Relaxed structures: amorphous SiO2/HfO2 with an oxide layer of 50% Ho and 50% In

Each slab has the added oxide between SiO2 below and HfO2 above. Learned potentials melted, quenched and relaxed it. DFT then relaxed only its middle, for up to 12 steps.

A slab (Hf24Ho4In4O108Si24), relaxed in r2SCAN:
164
Lattice="10.5 0 0 0 10.5 0 0 0 29" pbc="T T F"
O 4.816 9.271 5.17
O 5.303 1.534 5.297
O 2.946 6.941 5.394
O 7.318 10.379 5.381
O 1.127 8.597 5.484
O 5.71 4.229 5.598
Si 5.718 0.02 5.744
O 1.994 0.681 5.814
O 5.503 6.865 5.878
Si 4.252 7.87 5.886
O 0.053 6.23 5.961
O 3.381 3.003 6.144
O 7.854 5.862 6.096
Si 1.434 7.113 6.079
O 9.991 10.393 6.088
Si 5.011 2.874 6.179
O 0.699 2.908 6.254
Si 1.025 9.971 6.313
Si 8.499 0.38 6.394
O 8.59 2.023 6.371
Si 6.28 5.552 6.385
Si 2.096 2.129 6.57
Si 9.253 5.872 6.928
Si 9.8 2.844 7.101
O 5.594 0.103 7.367
O 3.852 8.416 7.353
O 9.397 4.352 7.467
O 5.571 2.79 7.723
O 1.685 7.072 7.699
O 1.512 9.627 7.843
O 8.112 10.235 7.837
O 6.005 5.307 7.986
O 2.183 1.842 8.174
O 9.069 6.907 8.192
Si 2.499 8.381 8.235
O 10.091 1.973 8.438
Si 6.66 10.375 8.549
Si 5.738 3.947 8.862
Si 0.985 1.831 9.264
O 6.093 9.08 9.311
O 6.896 0.965 9.728
O 4.39 3.803 9.723
Si 9.062 7.349 9.802
O 2.854 8.285 9.795
O 7.002 3.736 9.851
O 9.89 8.741 10.035
O 0.937 0.45 10.077
O 1.164 3.1 10.23
O 7.586 7.511 10.541
O 9.727 6.212 10.729
O 3.728 5.935 10.785
Si 6.388 8.573 10.816
Si 10.408 10.034 10.905
Si 3.511 7.485 11.035
Si 7.519 0.721 11.213
Si 4.143 4.438 11.191
O 9.107 0.455 11.252
O 4.981 8.059 11.426
Si 6.988 3.638 11.472
Si 1.385 3.385 11.811
O 6.832 9.836 11.779
O 7.123 2.087 12.014
O 2.972 3.726 12.007
O 5.586 4.317 11.963
O 8.281 4.399 12.024
Si 9.574 5.408 12.135
O 0.732 9.611 12.233
O 0.499 4.674 12.252
O 2.508 7.583 12.291
O 0.9 2.169 12.701
Si 1.642 8.647 13.189
O 9.266 6.137 13.544
O 6.341 7.629 13.962
O 0.538 7.967 14.125
O 2.853 9.329 14.071
In 0.247 2.7 14.549
In 7.342 5.899 14.51
In 4.265 7.792 14.473
O 8.41 0.557 14.666
O 6.374 4.065 14.79
O 5.599 0.889 14.904
O 4.129 5.904 15.009
Ho 6.815 9.555 14.992
Hf 7.16 2.167 15.164
O 1.206 1.009 15.303
O 0.982 4.577 15.255
Ho 10.235 9.905 15.349
O 8.957 3.169 15.358
O 3.657 2.972 15.617
Hf 0.005 6.351 15.557
Ho 3.374 0.888 15.751
Hf 4.751 4.49 16.135
O 8.655 5.922 16.086
O 8.512 8.743 16.093
O 4.958 8.898 16.081
O 0.804 8.133 16.544
O 7.014 2.351 17.102
In 1.671 3.683 17.136
Ho 8.592 3.981 17.465
O 6.347 5.046 17.47
O 0.167 5.503 17.488
O 3.268 4.92 17.571
O 6.698 10.31 17.625
O 10.137 10.433 17.637
O 2.562 1.867 17.723
O 3.181 9.86 17.847
O 10.481 2.813 18.019
Hf 8.415 9.141 18.043
Hf 5.131 8.97 18.065
Hf 1.251 9.026 18.232
O 6.955 7.903 18.582
O 4.606 7.191 18.699
O 9.886 8.106 18.929
Hf 6.699 1.369 19.049
O 4.934 2.187 19.139
Hf 10.02 1.311 19.235
Hf 6.475 6.039 19.15
O 1.787 7.404 19.2
Hf 3.357 0.991 19.265
O 8.338 2.48 19.335
Hf 3.196 5.891 19.3
Hf 10.406 6.226 19.303
O 8.472 5.377 19.483
O 1.349 0.093 19.73
O 4.978 10.183 19.728
O 8.419 10.443 19.692
O 1.432 4.91 19.828
O 4.923 4.974 19.882
O 3.188 1.038 21.41
O 6.684 1.034 21.411
O 10.189 1.033 21.416
O 3.19 6.288 21.417
O 6.686 6.284 21.42
O 10.185 6.284 21.42
O 3.183 3.761 21.612
O 6.684 3.76 21.611
O 10.189 3.757 21.611
O 3.184 9.012 21.615
O 6.687 9.007 21.61
O 10.185 9.008 21.607
Hf 1.436 4.872 21.904
Hf 4.935 4.874 21.905
Hf 8.438 4.874 21.902
Hf 1.435 10.124 21.896
Hf 4.937 10.122 21.898
Hf 8.435 10.123 21.897
Hf 3.185 2.285 22.997
Hf 6.684 2.287 22.995
Hf 10.186 2.287 22.998
Hf 3.185 7.538 23.002
Hf 6.687 7.536 23.002
Hf 10.186 7.54 22.999
O 1.443 0.992 23.37
O 4.937 0.992 23.369
O 8.429 0.995 23.367
O 1.434 3.432 23.43
O 4.932 3.432 23.425
O 8.437 3.434 23.422
O 1.442 6.244 23.374
O 4.936 6.241 23.379
O 8.438 6.244 23.375
O 1.431 8.685 23.424
O 4.937 8.681 23.423
O 8.437 8.685 23.423

A slab (Hf24Ho4In4O108Si24), relaxed in r2SCAN:
164
Lattice="10.5 0 0 0 10.5 0 0 0 29" pbc="T T F"
O 3.835 1.949 5.364
O 5.42 7.312 5.362
O 4.566 9.791 5.446
O 7.179 9.641 5.524
O 4.214 4.76 5.611
O 2.009 0.063 5.797
O 2.869 7.014 5.902
O 0.617 8.298 5.854
Si 5.799 8.831 5.929
O 9.753 10.49 5.856
Si 3.579 0.453 6.007
O 0.619 5.64 5.99
Si 4.319 6.324 6.106
O 7.817 1.751 6.213
Si 3.627 3.347 6.21
Si 8.202 0.136 6.336
O 2.006 3.444 6.387
Si 1.352 7.005 6.45
Si 0.658 9.84 6.352
O 9.778 3.491 6.498
Si 0.667 4.243 6.82
Si 8.435 2.931 7.198
O 5.976 8.555 7.522
O 3.978 0.544 7.585
O 4.425 3.103 7.605
O 7.401 4.099 7.721
O 4.625 6.351 7.709
O 8.092 10.269 7.93
O 0.725 9.852 7.961
O 1.272 7.04 8.084
Si 4.677 1.736 8.444
O 0.771 4.534 8.418
Si 5.634 7.336 8.535
O 8.822 2.155 8.565
O 6.238 1.427 8.768
Si 0.724 8.441 8.837
Si 7.788 0.97 8.979
O 6.863 6.361 8.984
Si 7.341 4.844 9.151
O 9.736 8.074 9.464
O 8.917 4.855 9.705
O 3.869 1.714 9.84
Si 10.438 4.429 9.786
O 5.052 8.064 9.847
O 6.296 3.964 9.988
O 1.336 8.714 10.338
O 8.038 0.561 10.501
O 0.723 4.016 11.032
Si 10.364 8.278 10.984
Si 4.104 1.232 11.389
Si 5.263 8.675 11.366
O 4.471 10.125 11.484
O 10.285 1.388 11.561
Si 6.055 3.649 11.575
Si 9.064 0.433 11.741
O 5.389 2.186 11.839
O 0.008 6.903 11.795
O 6.755 8.87 11.846
O 9.566 9.357 11.895
O 5.015 4.805 12.089
O 7.508 3.85 12.19
O 2.835 1.511 12.319
O 4.595 7.489 12.31
In 1.073 2.585 12.547
Si 4.694 6.066 13.049
O 8.247 0.563 13.2
O 8.277 6.813 13.227
Si 9.888 6.57 13.274
O 3.181 5.849 13.606
O 10.026 5.028 13.681
Ho 7.685 8.845 13.76
In 7.778 4.821 13.93
O 9.825 2.376 14.207
O 1.872 3.52 14.23
O 5.779 5.88 14.315
O 10.473 7.682 14.315
Si 8.38 1.686 14.449
O 7.078 2.666 14.528
O 5.65 8.825 14.588
Si 2.581 4.884 14.737
Ho 3.986 9.828 15.29
Ho 0 3.861 15.609
O 1.388 5.608 15.575
Ho 5.336 3.016 15.829
O 3.733 4.547 15.826
O 8.4 0.901 15.861
O 4.072 1.342 15.914
O 8.442 4.747 15.89
O 7.905 8.125 15.912
In 5.962 7.276 15.981
O 2.564 8.33 15.953
Hf 0.748 7.539 16.124
O 10.377 9.053 17.231
O 4.869 9.365 17.294
O 1.724 3.266 17.525
O 9.798 6.468 17.509
O 4.503 6.583 17.508
O 6.939 3.034 17.564
O 9.589 3.098 17.588
O 7.103 6.473 17.719
Hf 8.308 1.409 17.829
O 4.37 3.189 17.821
O 1.905 6.631 17.845
Hf 8.493 8.226 17.846
In 3.119 1.46 17.877
Hf 8.392 4.815 17.912
O 2.252 10.078 17.894
Hf 3.188 4.862 17.975
O 7.523 10.036 17.963
Hf 3.246 8.278 18.068
O 9.954 1.059 18.956
O 4.776 1.112 19.181
Hf 0.533 3.018 19.179
Hf 0.636 9.909 19.15
Hf 5.87 9.919 19.164
Hf 5.763 3.011 19.299
Hf 0.469 6.516 19.317
Hf 5.777 6.532 19.299
O 9.851 4.785 19.424
O 4.572 4.897 19.497
O 9.87 8.252 19.52
O 7.137 4.731 19.64
O 7.187 8.171 19.641
O 4.638 8.264 19.574
O 1.863 1.424 19.683
O 7.229 1.454 19.663
O 1.898 4.745 19.651
O 1.932 8.268 19.717
O 6.021 3.04 21.349
O 6.024 6.53 21.349
O 0.772 10.033 21.345
O 6.023 10.027 21.342
O 0.776 3.024 21.35
O 0.779 6.527 21.352
O 3.3 3.034 21.549
O 8.549 3.033 21.544
O 3.303 6.531 21.545
O 8.555 6.528 21.538
O 3.3 10.033 21.537
O 8.546 10.029 21.548
Hf 2.184 1.281 21.831
Hf 7.437 1.282 21.831
Hf 2.187 4.782 21.836
Hf 7.434 4.782 21.834
Hf 2.187 8.282 21.829
Hf 7.436 8.277 21.83
Hf 4.771 3.033 22.935
Hf 10.021 3.029 22.933
Hf 4.772 6.532 22.934
Hf 10.02 6.528 22.932
Hf 4.771 10.031 22.925
Hf 10.023 10.029 22.93
O 0.814 1.277 23.304
O 6.063 1.283 23.297
O 0.814 4.777 23.306
O 6.065 4.785 23.309
O 0.814 8.284 23.299
O 6.064 8.282 23.302
O 3.623 1.28 23.356
O 8.874 1.282 23.358
O 3.623 4.785 23.366
O 8.873 4.782 23.36
O 3.624 8.285 23.356
O 8.874 8.275 23.358

A slab (Hf24Ho4In4O108Si24), relaxed in r2SCAN:
164
Lattice="10.5 0 0 0 10.5 0 0 0 29" pbc="T T F"
O 3.696 0.195 5.218
O 1.957 2.213 5.256
O 0.95 10.071 5.305
O 6.264 9.827 5.419
O 7.103 7.134 5.592
O 8.821 9.131 5.602
Si 2.177 0.62 5.679
O 6.562 4.452 5.686
O 9.173 5.46 5.682
O 1.336 4.87 5.773
O 0.394 7.495 5.933
O 3.919 3.954 6.031
Si 7.304 8.705 6.047
Si 5.102 0.3 6.075
Si 2.313 3.588 6.122
Si 7.601 5.665 6.129
Si 10.387 9.056 6.089
O 5.554 1.892 6.195
Si 0.138 5.901 6.283
Si 5.445 3.518 6.489
O 2.238 0.575 7.287
O 10.259 9.547 7.632
O 4.855 10.169 7.559
O 2.057 3.175 7.67
O 6.982 8.707 7.66
O 7.612 5.646 7.751
O 0.058 5.784 7.898
O 5.776 3.847 8.079
Si 1.889 1.726 8.355
Si 5.565 8.991 8.425
O 4.657 7.613 8.464
O 0.335 1.472 8.751
Si 6.919 4.729 8.883
Si 10.296 10.442 8.961
O 2.451 6.138 9.101
O 8.742 0.188 9.331
Si 0.82 6.043 9.303
O 8.088 3.839 9.471
Si 3.493 7.325 9.501
O 2.694 1.628 9.747
O 2.618 8.678 9.662
O 0.359 7.424 10.033
O 5.886 9.276 9.977
O 6.138 5.323 10.185
O 0.529 9.961 10.296
Ho 8.805 2.159 10.361
O 0.391 4.913 10.363
Si 1.312 8.612 10.608
O 6.703 1.474 10.734
O 4.184 7.11 10.923
In 7.474 10.012 10.964
Si 2.725 2.016 11.352
O 2.262 3.583 11.492
Si 0.771 4.143 11.724
Si 6.469 4.965 11.735
O 4.275 1.985 11.79
O 10.14 2.994 11.902
Si 5.856 1.931 12.028
O 7.935 5.686 12.037
O 8.935 0.471 12.053
O 1.691 8.426 12.149
Si 5.084 7.354 12.207
O 1.762 1.186 12.318
O 6.446 3.458 12.282
O 6.672 7.965 12.393
O 5.356 5.796 12.621
O 0.745 4.973 13.129
Si 7.757 6.886 13.108
O 4.24 8.314 13.179
O 6.162 0.919 13.254
Ho 10.361 1.375 13.315
Si 2.612 8.382 13.491
O 9.033 7.742 13.645
O 2.238 7.008 14.241
O 2.363 9.7 14.338
O 7.172 6.125 14.403
Si 0.417 4.724 14.689
O 8.609 0.618 14.981
O 10.308 3.259 15.013
Ho 6.56 0.15 15.133
Si 9.541 7.462 15.208
O 9.993 5.918 15.259
O 1.143 1.256 15.686
In 3.24 6.125 15.683
O 0.24 8.442 15.71
In 3.037 0.418 15.752
O 1.724 4.579 15.751
O 4.866 1.236 15.937
O 4.756 4.78 16.044
Hf 6.346 6.052 16.129
O 4.948 7.543 16.059
In 10.107 10.427 16.063
O 8.216 7.752 16.162
Hf 0.939 2.982 16.933
Ho 4.905 2.962 17.402
O 6.931 4.465 17.457
O 2.928 9.593 17.505
O 2.765 2.067 17.621
O 9.905 4.187 17.643
O 6.476 9.499 17.616
O 9.891 1.648 17.664
O 6.761 1.765 17.715
O 2.883 6.938 17.707
O 9.952 9.496 17.901
O 6.48 6.983 17.991
O 10.034 7.002 18.013
Hf 4.725 8.334 18.018
Hf 1.206 8.268 18.12
Hf 8.318 3.04 18.154
Hf 8.221 8.262 18.217
O 1.514 4.523 18.876
O 4.725 4.591 19.059
Hf 6.437 0.427 19.239
Hf 2.946 0.66 19.235
Hf 10.172 5.483 19.252
Hf 10.039 0.463 19.389
Hf 6.563 5.529 19.375
Hf 3.051 5.671 19.364
O 4.662 9.847 19.379
O 1.32 9.736 19.478
O 4.727 1.811 19.644
O 8.302 4.456 19.629
O 8.168 9.806 19.556
O 4.667 7.12 19.74
O 1.193 1.725 19.808
O 8.323 1.813 19.796
O 1.318 7.003 19.783
O 8.184 6.997 19.804
O 2.987 0.627 21.423
O 6.492 0.627 21.423
O 9.99 0.627 21.424
O 2.995 5.878 21.423
O 6.496 5.877 21.42
O 9.992 5.876 21.422
O 2.996 3.155 21.623
O 6.497 3.156 21.62
O 9.995 3.155 21.622
O 2.995 8.406 21.618
O 6.493 8.405 21.615
O 9.995 8.405 21.618
Hf 1.244 2.043 21.909
Hf 4.747 2.045 21.908
Hf 8.245 2.042 21.91
Hf 1.245 7.294 21.905
Hf 4.744 7.293 21.903
Hf 8.244 7.293 21.902
Hf 2.996 4.629 23.01
Hf 6.497 4.632 23.008
Hf 9.995 4.629 23.01
Hf 2.993 9.88 23.008
Hf 6.493 9.878 23.007
Hf 9.993 9.879 23.008
O 1.242 0.675 23.382
O 4.741 0.676 23.38
O 8.243 0.676 23.384
O 1.244 3.483 23.437
O 4.748 3.485 23.434
O 8.245 3.486 23.434
O 1.245 5.924 23.378
O 4.747 5.925 23.377
O 8.244 5.928 23.381
O 1.243 8.734 23.43
O 4.744 8.733 23.431
O 8.242 8.735 23.427

A slab (Hf24Ho4In4O108Si24), relaxed in r2SCAN:
164
Lattice="10.5 0 0 0 10.5 0 0 0 29" pbc="T T F"
O 8.274 3.358 5.137
O 6.327 1.685 5.218
O 5.627 4.313 5.452
O 10.084 5.055 5.546
O 4.597 10.316 5.578
O 1.891 0.118 5.677
Si 6.782 3.162 5.709
O 0.167 2.249 5.851
Si 9.652 3.538 5.993
O 1.067 7.062 5.999
O 9.02 7.674 6.018
O 9.786 10.264 5.978
Si 5.993 0.391 6.146
O 7.184 9.766 6.08
O 3.271 8.268 6.218
O 3.303 5.57 6.293
Si 3.222 9.884 6.298
Si 0.534 0.724 6.381
Si 10.114 6.482 6.356
Si 8.67 9.215 6.509
Si 4.653 4.762 6.718
Si 2.508 6.942 6.71
O 6.888 3.154 7.337
O 4.352 3.371 7.554
O 9.363 3.619 7.576
O 5.704 0.952 7.67
O 5.41 5.811 7.684
O 9.987 6.098 7.948
O 3.261 10.345 7.85
O 0.81 0.624 8.01
Si 5.638 2.513 8.143
O 8.748 9.251 8.13
O 2.224 7.022 8.303
Si 9.175 4.836 8.615
O 6.569 7.898 8.628
Si 2.168 0.381 8.9
O 7.698 5.417 8.879
Si 6.348 6.304 8.884
Si 7.771 8.767 9.367
O 2.437 1.951 9.54
O 5.801 2.681 9.69
O 2.974 4.737 9.683
Si 2.414 6.308 9.745
O 9.717 4.238 10.001
O 2.183 9.862 10.117
O 7.074 10.054 10.101
O 5.599 5.998 10.299
Si 2.574 3.317 10.439
O 0.974 6.135 10.405
O 8.506 7.829 10.495
O 3.184 7.426 10.649
Si 0.153 4.949 11.119
Si 5.409 2.751 11.214
Si 2.592 8.803 11.297
O 1.289 3.723 11.407
O 3.828 2.954 11.471
Si 6.981 0.07 11.644
Si 5.917 5.636 11.845
O 5.944 1.407 11.931
O 6.226 3.979 11.897
Si 8.654 7.101 11.999
O 8.392 0.713 12.078
O 9.678 5.816 12.053
O 1.284 8.659 12.214
O 7.229 6.372 12.323
O 3.585 9.535 12.398
O 6.532 9.443 12.653
O 4.661 5.886 12.824
O 9.015 8.098 13.153
O 0.42 0.779 13.306
Ho 8.095 2.599 13.263
O 9.929 3.491 13.404
Hf 1.854 9.923 13.705
In 9.283 9.976 13.672
Hf 1.054 2.626 13.992
O 2.629 3.854 14.073
In 5.066 9.397 14.063
O 2.718 1.189 14.365
Ho 4.539 2.644 14.42
Si 4.374 6.329 14.396
O 6.629 3.283 14.602
O 2.782 6.563 14.719
O 8.401 0.977 14.828
O 5.33 7.528 14.812
O 0.464 9.097 14.974
O 3.028 9.153 15.244
O 5.235 0.577 15.27
O 4.641 5.014 15.358
O 0.631 5.838 15.726
O 0.963 3.02 15.942
O 8.281 5.787 15.869
Hf 2.499 4.669 15.958
Hf 1.567 7.781 16.022
In 6.692 4.556 16.238
O 3.781 2.779 16.417
Ho 3.367 0.529 16.491
Si 9.712 5.928 16.557
Hf 7.799 1.109 16.704
O 9.992 7.45 17.216
O 6.718 2.646 17.324
O 2.713 6.487 17.318
O 9.43 1.703 17.556
O 7.915 9.832 17.617
O 9.771 4.676 17.663
O 2.306 9.102 17.728
Hf 0.492 2.808 17.93
O 2.167 4.096 17.923
O 5.602 5.032 18.019
O 4.74 0.688 18.287
O 1.788 1.263 18.363
Ho 4.758 2.925 18.354
Hf 3.809 7.737 18.427
O 5.723 7.86 18.496
Hf 8.958 8.566 18.751
O 8.091 6.727 19.161
In 5.834 9.902 19.384
Hf 1.917 10.155 19.468
Hf 2.231 5.197 19.591
Hf 9.38 5.205 19.619
Hf 6.148 5.923 19.638
O 0.541 6.308 19.692
O 0.19 9.262 19.734
O 3.895 6.399 19.829
O 0.376 3.669 19.901
O 7.427 4.346 20.004
O 3.704 9.175 19.954
O 3.755 3.768 20.071
O 7.534 9.109 20.087
O 2.143 5.111 21.66
O 5.645 5.115 21.661
O 9.136 5.116 21.662
O 2.143 10.36 21.655
O 5.644 10.364 21.657
O 9.135 10.364 21.656
O 2.147 2.585 21.851
O 5.648 2.587 21.856
O 9.146 2.588 21.854
O 2.146 7.834 21.853
O 5.646 7.837 21.857
O 9.145 7.837 21.854
Hf 0.397 3.7 22.142
Hf 3.897 3.7 22.142
Hf 7.396 3.705 22.145
Hf 0.396 8.949 22.138
Hf 3.898 8.949 22.139
Hf 7.396 8.954 22.142
Hf 2.147 1.113 23.238
Hf 5.647 1.114 23.242
Hf 9.145 1.115 23.24
Hf 2.146 6.364 23.242
Hf 5.647 6.365 23.246
Hf 9.145 6.366 23.245
O 0.395 5.07 23.613
O 3.896 5.069 23.616
O 7.394 5.071 23.624
O 0.394 10.319 23.608
O 3.895 10.319 23.61
O 7.394 10.321 23.618
O 0.398 2.26 23.667
O 3.896 2.26 23.668
O 7.397 2.262 23.668
O 0.397 7.512 23.668
O 3.896 7.512 23.67
O 7.397 7.513 23.671

A slab (Hf24Ho4In4O108Si24), relaxed in r2SCAN:
164
Lattice="10.5 0 0 0 10.5 0 0 0 30" pbc="T T F"
O 10.432 10.447 5.475
O 2.629 0.649 5.576
O 0.204 5.222 5.573
O 7.85 9.579 5.598
O 2.8 4.302 5.693
O 0.784 2.546 5.754
O 5.471 4.987 5.805
O 8.093 5.905 5.764
O 9.876 7.841 5.927
O 6.049 7.687 5.958
O 5.212 10.276 5.972
Si 1.084 0.961 6.057
Si 1.238 4.073 6.154
Si 9.383 9.387 6.168
O 4.524 2.376 6.288
Si 6.55 6.152 6.271
Si 9.622 6.257 6.274
Si 4.026 0.804 6.445
Si 4.257 4.004 6.388
Si 6.425 9.243 6.356
O 1.032 0.646 7.644
O 1.184 4.244 7.766
O 9.28 9.691 7.774
O 4.113 4.438 7.945
O 6.723 6.075 7.866
O 9.85 6.064 7.892
O 3.598 0.367 7.978
O 6.734 9.429 7.958
Si 8.024 10.09 8.722
Si 2.177 0.593 8.767
O 7.815 1.216 8.812
Si 0.467 5.274 8.786
O 1.506 6.588 8.992
O 5.628 2.714 9.092
O 1.827 9.536 9.307
Si 4.715 3.972 9.371
Si 6.652 6.216 9.484
Si 6.399 1.464 9.682
Si 1.86 7.978 9.803
O 5.635 0.101 9.968
O 2.056 1.647 9.968
O 5.761 4.986 10.012
O 8.152 6.153 10.108
O 10.484 4.798 10.22
O 5.899 7.429 10.238
O 3.387 7.803 10.259
O 8.463 9.697 10.271
O 3.628 3.568 10.481
O 8.397 3.756 11.044
Si 9.094 5.186 10.964
O 0.771 7.902 11.022
Si 2.901 2.311 11.209
Si 4.572 7.318 11.222
O 6.603 1.948 11.26
Si 8.674 10.201 11.805
Si 7.912 2.556 11.93
O 3.698 1.139 11.994
O 9.018 1.349 12.01
O 4.126 5.976 11.976
In 5.413 10.355 12.005
O 9.354 5.763 12.435
O 4.873 8.386 12.422
O 2.257 2.969 12.54
Si 0.797 8.578 12.482
O 9.956 9.536 12.583
O 2.197 9.239 12.836
O 7.391 10.078 12.759
O 7.526 3.06 13.418
Ho 3.296 4.777 13.441
O 0.623 7.364 13.574
Si 10.219 6.052 13.765
O 4.748 3.132 13.852
O 4.593 0.046 14.03
O 0.454 1.857 14.042
O 0.748 4.788 14.007
Hf 2.96 1.396 14.113
In 3.616 8.495 14.176
Si 6.225 3.116 14.509
Ho 8.878 1.175 14.617
Si 0.572 3.291 14.767
O 3.803 6.421 14.85
O 9.241 6.323 15.018
O 2.08 10.347 15.157
O 6.72 1.773 15.291
O 2.178 3.153 15.27
O 6.404 4.42 15.444
O 9.601 3.381 15.501
O 7.599 9.969 15.679
Hf 5.594 0.055 15.83
O 4.963 8.558 15.901
O 4.021 1.581 16.014
In 8.457 8.12 16.041
In 8.288 4.878 16.26
Hf 5.082 6.476 16.428
O 9.837 0.665 16.458
O 7.056 6.652 16.476
Hf 1.059 10.044 16.782
O 10.289 8.421 16.956
Hf 3.032 2.886 17.256
O 4.08 4.819 17.408
O 1.444 4.06 17.544
O 2.389 8.759 17.633
O 5.998 0.509 17.738
O 1.84 1.24 17.821
Ho 8.249 0.396 17.959
O 7.929 8.659 18.113
O 9.094 4.749 18.217
O 4.992 7.21 18.405
O 6.408 4.794 18.801
O 4.386 2.754 19.083
O 10.057 10.308 19.069
Hf 0.563 4.496 19.177
Ho 9.837 8.063 19.189
O 7.26 2.199 19.34
Hf 3.233 8.378 19.285
Hf 4.552 4.888 19.371
O 0.568 6.426 19.363
Hf 6.483 8.179 19.376
Hf 5.521 1.114 19.551
Hf 0.805 1.27 19.562
O 4.779 9.63 19.578
O 9.86 2.784 19.653
Hf 7.963 4.008 19.661
O 3.165 6.387 19.924
O 1.959 3.03 19.968
O 2.047 9.976 20.035
O 7.225 10.104 19.994
O 7.883 6.778 20.15
O 5.912 4.913 21.442
O 5.999 8.14 21.428
O 0.773 1.146 21.645
O 0.741 4.77 21.553
O 0.715 8.139 21.611
O 6.051 1.268 21.715
O 3.317 4.771 21.717
O 3.239 8.233 21.658
O 3.256 1.115 21.803
Hf 2.416 2.979 21.945
O 8.511 4.472 22.007
Hf 2.21 6.434 21.963
Hf 2.128 9.93 22.027
Hf 7.243 9.928 21.951
Hf 7.452 6.298 22.134
O 8.487 8.324 22.178
O 8.562 0.84 22.603
Hf 7.364 2.777 23.093
Hf 4.726 8.206 23.072
Hf 10.09 4.657 23.191
Hf 4.846 4.907 23.226
Hf 10.149 7.999 23.229
Hf 4.778 1.02 23.324
Hf 10.323 1.32 23.324
O 4.003 2.984 23.395
O 1.087 2.983 23.47
O 0.896 6.41 23.532
O 6.075 6.736 23.508
O 6.022 9.743 23.52
O 3.583 6.524 23.561
O 3.472 9.867 23.634
O 8.956 6.35 23.651
O 0.495 9.894 23.677
O 9.174 2.93 24.032
O 6.535 4.263 24.012
O 6.304 1.71 24.332

A slab (Hf24Ho4In4O108Si24), relaxed in r2SCAN:
164
Lattice="10.5 0 0 0 10.5 0 0 0 29" pbc="T T F"
O 8.019 7.15 5.191
O 6.321 9.27 5.296
O 5.318 6.712 5.443
O 8.17 0.663 5.646
O 4.869 4.063 5.584
O 5.598 1.404 5.818
O 0.346 6.641 5.838
Si 6.573 7.713 5.769
O 3.066 2.214 5.996
Si 6.651 0.181 6.083
O 2.818 5.676 6.09
O 0.367 1.914 6.234
Si 4.449 5.534 6.184
Si 9.285 6.987 6.23
Si 4.62 2.615 6.316
O 8.524 3.012 6.415
Si 9.27 1.555 6.511
O 1.88 10.378 6.561
Si 1.857 1.486 6.793
Si 1.638 6.504 6.84
O 9.398 8.479 6.882
O 8.886 5.684 7.112
O 2.342 7.92 7.16
O 6.735 7.722 7.389
Si 8.494 4.187 7.528
O 6.513 10.289 7.681
O 9.37 0.597 7.835
O 4.791 5.529 7.779
Si 1.972 9.331 7.795
O 4.869 2.918 7.918
Si 9.541 9.507 8.138
O 7.057 4.287 8.229
O 1.124 5.967 8.307
O 2.27 1.735 8.381
Si 6.81 8.898 8.499
O 9.59 3.572 8.556
Si 5.484 4.293 8.573
O 0.569 9.319 8.631
O 3.149 9.835 8.787
O 8.316 9.042 9.115
Si 2.803 0.761 9.567
O 5.715 8.661 9.641
Si 1.301 5.515 9.814
O 1.436 3.882 9.876
Si 10.291 3.709 10.021
O 5.286 4.447 10.163
O 4.083 1.372 10.321
O 10.233 5.43 10.421
O 2.363 6.454 10.525
O 1.676 0.57 10.712
O 10.12 9.466 11.101
O 9.742 2.932 11.277
Si 5.656 8.651 11.268
O 6.188 2.357 11.472
Si 5.014 1.235 11.633
Si 5.979 3.981 11.564
Si 1.022 9.942 11.69
Si 2.83 7.322 11.827
O 4.452 7.62 11.752
O 7.008 8.043 11.82
O 2.089 8.732 11.832
O 5.448 10.196 11.752
O 7.282 4.762 11.984
Ho 9.243 5.381 12.378
In 8.631 9.11 12.384
O 4.872 4.278 12.803
O 4.298 1.699 13.035
O 2.66 6.418 13.121
O 0.767 0.117 13.155
O 9.27 7.298 13.239
O 8.283 0.533 13.266
Ho 10.105 2.108 13.376
O 0.002 4.237 13.697
Si 4.578 3.065 13.9
Ho 4.993 6.584 14.093
O 5.548 8.573 14.244
O 3.096 3.426 14.598
Ho 1.578 5.492 14.762
Si 8.162 0.289 14.892
O 1.084 1.766 15.046
O 5.766 3.071 14.962
O 2.899 9.118 15.068
O 9.246 9.512 15.052
In 8.695 7.432 15.234
In 1.123 10.05 15.255
O 6.87 6.409 15.384
O 6.693 0.288 15.514
O 8.818 1.674 15.513
Si 2.492 2.257 15.616
O 3.482 6.196 15.568
Hf 4.721 9.568 15.646
O 10.465 6.489 15.736
O 3.63 1.114 15.806
Hf 6.975 2.466 16.539
O 5.007 7.872 17.032
O 2.346 2.793 17.135
O 7.688 4.312 17.059
O 1.273 0.019 17.311
O 1.646 5.242 17.391
Hf 6.716 6.177 17.42
O 1.618 7.823 17.412
O 4.946 5.237 17.548
O 8.603 7.125 17.486
O 8.72 9.868 17.534
Hf 3.352 6.599 17.576
O 4.937 10.325 17.576
O 5.368 2.463 17.839
Hf 0.067 6.575 17.79
Hf 9.893 0.922 17.858
Hf 3.627 1.298 17.98
O 8.107 1.942 18.16
O 0.044 2.694 18.681
Hf 1.647 3.842 18.92
In 8.641 3.778 19.026
O 6.67 7.605 18.994
Hf 5.168 8.983 19.035
Hf 1.576 9.145 18.994
Hf 4.936 3.996 19.108
O 3.373 7.976 19.149
Hf 8.381 8.772 19.087
O 10.355 7.976 19.25
O 3.314 2.701 19.429
O 10.33 5.179 19.356
O 3.277 5.258 19.445
O 10.362 0.015 19.538
O 6.796 4.912 19.452
O 3.178 10.495 19.48
O 6.827 10.12 19.585
O 1.554 3.973 21.161
O 5.049 3.974 21.163
O 8.559 3.977 21.163
O 1.549 9.224 21.155
O 5.059 9.225 21.157
O 8.554 9.226 21.156
O 1.558 1.252 21.344
O 5.052 1.253 21.349
O 8.555 1.252 21.349
O 1.555 6.498 21.354
O 5.054 6.501 21.351
O 8.552 6.501 21.352
Hf 3.304 0.135 21.635
Hf 6.804 0.136 21.637
Hf 10.306 0.133 21.636
Hf 3.304 5.382 21.646
Hf 6.803 5.385 21.643
Hf 10.303 5.382 21.646
Hf 1.556 2.717 22.742
Hf 5.053 2.718 22.744
Hf 8.557 2.718 22.742
Hf 1.554 7.968 22.74
Hf 5.055 7.969 22.74
Hf 8.554 7.972 22.741
O 3.3 4.008 23.119
O 6.804 4.011 23.114
O 10.308 4.011 23.12
O 3.301 9.259 23.103
O 6.806 9.264 23.112
O 10.303 9.262 23.111
O 3.304 1.565 23.169
O 6.804 1.571 23.165
O 10.307 1.568 23.162
O 3.306 6.819 23.172
O 6.802 6.821 23.169
O 10.302 6.821 23.169
